Relaxed surfaces of Ba4Sr4Hf2Fe4PbO16Br6 (P2/m)

Miller indices refer to the conventional cell with roughly a = 8.2 Å, b = 4.1 Å, c = 20.7 Å, beta = 90.3°. A slab's termination, or an adsorbate's site, needn't be the most stable one. Unless it was free, the lattice is the bulk crystal's, which may come from another functional.

A (001) slab (8 Ba, 12 Br, 8 Fe, 4 Hf, 32 O, 2 Pb and 8 Sr atoms), relaxed in r2SCAN+U with the first 44 atoms held:
74
Lattice="8.1554 0 0 0 8.1774 0 0 0 33.6608" pbc="T T F"
Sr 6.386 2.044 12.744
Sr 6.386 6.133 12.744
Sr 2.356 2.044 12.812
Sr 2.356 6.133 12.812
O 2.323 0 14.34
O 6.418 0 14.294
O 0.286 2.044 14.3
O 4.378 2.044 14.34
O 2.323 4.089 14.34
O 6.418 4.089 14.294
O 0.286 6.133 14.3
O 4.378 6.133 14.34
Fe 0.286 0 14.594
Fe 4.379 0 14.579
Fe 0.286 4.089 14.594
Fe 4.379 4.089 14.579
Ba 6.406 2.044 16.437
Ba 6.406 6.133 16.437
O 0.277 0 16.495
O 4.387 0 16.492
Ba 2.337 2.044 16.45
O 0.277 4.089 16.495
O 4.387 4.089 16.492
Ba 2.337 6.133 16.45
Hf 0.293 0 18.597
O 2.332 0 18.58
Hf 4.371 0 18.597
O 6.41 0 18.614
O 0.293 2.044 18.597
O 4.371 2.044 18.597
Hf 0.293 4.089 18.597
O 2.332 4.089 18.58
Hf 4.371 4.089 18.597
O 6.41 4.089 18.614
O 0.293 6.133 18.597
O 4.371 6.133 18.597
O 0.31 0 20.699
O 4.356 0 20.702
Ba 6.406 2.044 20.744
O 0.31 4.089 20.699
O 4.356 4.089 20.702
Ba 6.406 6.133 20.744
Ba 2.337 2.044 20.758
Ba 2.337 6.133 20.758
Pb 0.293 0 8.425
Pb 0.293 4.089 8.425
Br 2.342 2.044 8.943
Br 2.342 6.133 8.943
Br 6.4 2.044 8.995
Br 6.4 6.133 8.995
Br 0.313 0 11.442
Br 0.313 4.089 11.442
Br 4.352 0 11.54
Br 4.352 4.089 11.54
Fe 0.296 0 22.606
Fe 4.371 0 22.611
Fe 0.296 4.089 22.606
Fe 4.371 4.089 22.611
O 2.333 0 22.882
O 6.411 0 22.869
O 0.295 2.044 22.87
O 4.371 2.044 22.875
O 2.333 4.089 22.882
O 6.411 4.089 22.869
O 0.295 6.133 22.87
O 4.371 6.133 22.875
Sr 2.333 2.044 24.413
Sr 6.413 2.044 24.405
Sr 2.333 6.133 24.413
Sr 6.413 6.133 24.405
Br 0.293 0 25.77
Br 4.376 0 25.768
Br 0.293 4.089 25.77
Br 4.376 4.089 25.768
